Relaxed structures from a DFT study of the reaction O-MoCl4* + MeOH → O-MoCl3(OMe)* + HCl (co-reactant's ligand exchange; following O-H* + MoCl5 → O-MoCl4* + HCl; the grafted Mo is bonded to one O of the surface) on α-cristobalite SiO2(101) with 4.9 single silanols per nm²

They can include metastable forms and reference structures, such as a clean host or a free molecule. Learned potentials proposed many of the starting structures, and made any amorphous part.

A slab (CCl3H18MoO65Si32, net moment 1 μB), relaxed in r2SCAN+rVV10 with the first 40 atoms held:
120
Lattice="12.8567 0 0 -2.0524 12.6918 0 0 0 27.5" pbc="T T F"
H 7.08 2.814 6
H 3.353 5.987 6
H -0.375 9.16 6
H 8.755 12.333 6
H 1.73 0.184 6.474
H 10.859 3.357 6.474
H 7.132 6.53 6.474
H 3.405 9.703 6.474
O 5.86 1.102 7.332
O 2.133 4.275 7.332
O 11.262 7.448 7.332
O 7.535 10.621 7.332
Si 6.589 2.542 7.355
Si 2.862 5.715 7.355
Si -0.866 8.888 7.355
Si 8.264 12.061 7.355
Si 2.254 0.294 7.843
O 9.266 0.518 7.774
Si 11.383 3.467 7.843
O 5.539 3.691 7.774
Si 7.656 6.64 7.843
O 1.812 6.864 7.774
Si 3.929 9.813 7.843
O 10.942 10.037 7.774
O 0 2.816 7.898
O 9.129 5.989 7.898
O 5.402 9.162 7.898
O 1.675 12.335 7.898
Si 5.232 0.017 8.345
O 2.383 1.84 8.29
Si 1.505 3.19 8.345
O 11.512 5.013 8.29
Si 10.634 6.363 8.345
O 7.785 8.186 8.29
Si 6.907 9.536 8.345
O 4.058 11.358 8.29
O 7.806 2.577 8.414
O 4.078 5.75 8.414
O 0.351 8.923 8.414
O 9.48 12.096 8.414
Si 1.645 8.063 8.844
Si 9.104 1.717 8.863
O 10.407 2.672 8.865
Si 5.377 4.895 8.861
O 6.682 5.846 8.863
O 2.952 9.016 8.867
Si 10.786 11.238 8.856
O -0.776 12.201 8.86
O 5.212 0.666 9.824
O 1.51 3.851 9.81
O 10.631 6.998 9.827
O 6.994 10.175 9.819
O 1.395 7.462 10.318
O 8.908 1.151 10.37
O 5.18 4.377 10.382
O 10.665 10.656 10.36
O 0.031 2.207 11.228
Si 0.817 3.623 11.241
O 5.514 8.488 11.173
Si 6.306 9.9 11.241
Si 4.563 0.458 11.284
O 9.215 5.327 11.28
Si 9.973 6.763 11.28
O 1.691 11.75 11.296
O 5.259 11.104 11.513
O -0.2 4.831 11.567
O 8.95 7.966 11.62
O 3.593 1.682 11.667
Si 1.899 7.679 11.836
Si 9.365 1.335 11.92
Si 5.633 4.591 11.927
Si 11.086 10.908 11.908
O 3.377 7.055 11.999
O 2.049 9.259 12.149
O 10.852 0.77 12.167
O 7.099 3.975 12.168
O -1.669 12.485 12.231
O 9.421 2.893 12.33
Si 4.89 7.517 12.311
O -0.306 10.319 12.277
O 5.773 0.405 12.357
Si 12.402 1.163 12.379
O 1.983 3.666 12.353
Si 8.652 4.31 12.421
O 5.746 6.151 12.351
O 11.144 6.816 12.393
O 7.41 9.914 12.418
Si 1.266 10.639 12.392
Si -0.407 5.933 12.741
Si 5.007 12.195 12.674
Si 3.296 2.83 12.783
O 0.878 6.916 12.824
Si 8.77 9.093 12.782
O 9.994 10.148 12.816
O 8.339 0.468 12.85
O 4.574 3.816 12.872
O 4.987 8.387 13.693
O -0.204 1.842 13.835
O 1.753 11.243 13.846
O 8.86 5.006 13.877
H 4.906 10.313 13.879
O 4.626 11.247 14.003
O -0.754 5.199 14.149
H 0.707 1.813 14.165
O 2.845 2.195 14.202
H 9.766 5.04 14.211
O 8.649 8.418 14.242
H -0.354 4.342 14.329
H 8.44 7.48 14.291
H 4.239 8.284 14.318
H 3.508 1.729 14.739
Cl 2.511 8.82 15.374
Mo 2.758 11.233 15.422
Cl 5.276 0.849 15.506
H 6.007 10.272 16.184
O 4.094 10.873 16.593
H 4.894 9.015 16.814
Cl 1.006 11.425 16.834
C 5.199 10.063 16.89
H 5.525 10.29 17.906

A slab (CCl3H18MoO65Si32, net moment 1 μB), relaxed in r2SCAN+rVV10 with the first 40 atoms held:
120
Lattice="12.8567 0 0 -2.0524 12.6918 0 0 0 27.5" pbc="T T F"
H 7.08 2.814 6
H 3.353 5.987 6
H -0.375 9.16 6
H 8.755 12.333 6
H 1.73 0.184 6.474
H 10.859 3.357 6.474
H 7.132 6.53 6.474
H 3.405 9.703 6.474
O 5.86 1.102 7.332
O 2.133 4.275 7.332
O 11.262 7.448 7.332
O 7.535 10.621 7.332
Si 6.589 2.542 7.355
Si 2.862 5.715 7.355
Si -0.866 8.888 7.355
Si 8.264 12.061 7.355
Si 2.254 0.294 7.843
O 9.266 0.518 7.774
Si 11.383 3.467 7.843
O 5.539 3.691 7.774
Si 7.656 6.64 7.843
O 1.812 6.864 7.774
Si 3.929 9.813 7.843
O 10.942 10.037 7.774
O 0 2.816 7.898
O 9.129 5.989 7.898
O 5.402 9.162 7.898
O 1.675 12.335 7.898
Si 5.232 0.017 8.345
O 2.383 1.84 8.29
Si 1.505 3.19 8.345
O 11.512 5.013 8.29
Si 10.634 6.363 8.345
O 7.785 8.186 8.29
Si 6.907 9.536 8.345
O 4.058 11.358 8.29
O 7.806 2.577 8.414
O 4.078 5.75 8.414
O 0.351 8.923 8.414
O 9.48 12.096 8.414
Si 10.776 11.238 8.85
Si 9.109 1.72 8.853
O 10.409 2.677 8.863
Si 5.378 4.891 8.852
O 6.679 5.849 8.863
Si 1.65 8.064 8.852
O 2.951 9.022 8.865
O -0.772 12.188 8.866
O 5.232 0.622 9.845
O 1.53 3.851 9.812
O 10.673 7.017 9.817
O 6.915 10.18 9.825
O 5.199 4.298 10.344
O 1.462 7.481 10.349
O 10.538 10.671 10.342
O 8.945 1.154 10.356
O 0.175 2.124 11.237
O 9.223 5.346 11.212
Si 4.625 0.408 11.325
Si 0.888 3.577 11.259
Si 10.007 6.761 11.257
O 5.467 8.546 11.272
Si 6.267 9.955 11.283
O 1.786 11.684 11.376
O -0.179 4.738 11.609
O 8.985 7.959 11.599
O 5.272 11.174 11.639
O 3.612 1.62 11.671
Si 9.456 1.378 11.879
Si 5.703 4.527 11.868
Si 1.947 7.653 11.884
Si 11.064 10.84 11.862
O -0.323 10.188 11.987
O 10.929 0.765 12.112
O 7.174 3.913 12.109
O 3.425 7.053 12.112
O 9.574 2.946 12.246
O 5.827 6.1 12.202
O 2.046 9.212 12.301
O -1.63 12.392 12.28
O 5.809 0.447 12.422
Si 12.481 1.102 12.377
O 2.07 3.657 12.357
Si 8.716 4.307 12.355
O 11.171 6.768 12.382
Si 4.965 7.455 12.364
O 7.448 9.953 12.386
Si 1.187 10.576 12.391
Si -0.386 5.877 12.745
Si 8.755 9.078 12.75
O 8.416 0.615 12.845
Si 3.373 2.792 12.767
O 4.661 3.765 12.844
O 0.912 6.839 12.825
O 10.036 10.062 12.839
Si 5.1 12.307 12.794
O -0.15 1.794 13.835
O 8.925 5.008 13.814
O 5.15 8.064 13.862
O 1.307 11.161 13.908
H 6.062 8.237 14.133
H 0.76 1.782 14.168
O 2.95 2.177 14.209
H 9.824 4.957 14.17
O -0.752 5.177 14.169
O 8.404 8.349 14.163
H -0.374 4.309 14.349
H 8.718 7.446 14.285
O 4.976 11.65 14.268
H 4.268 11.011 14.403
H 3.425 1.437 14.602
Cl -0.39 9.059 15.098
O 2.998 9.953 15.706
Mo 1.267 10.461 15.711
H 4.215 8.352 16.059
Cl 0.824 12.569 16.428
C 3.97 9.3 16.532
H 4.847 9.947 16.566
H 3.538 9.163 17.523
Cl 1.036 9.723 17.902
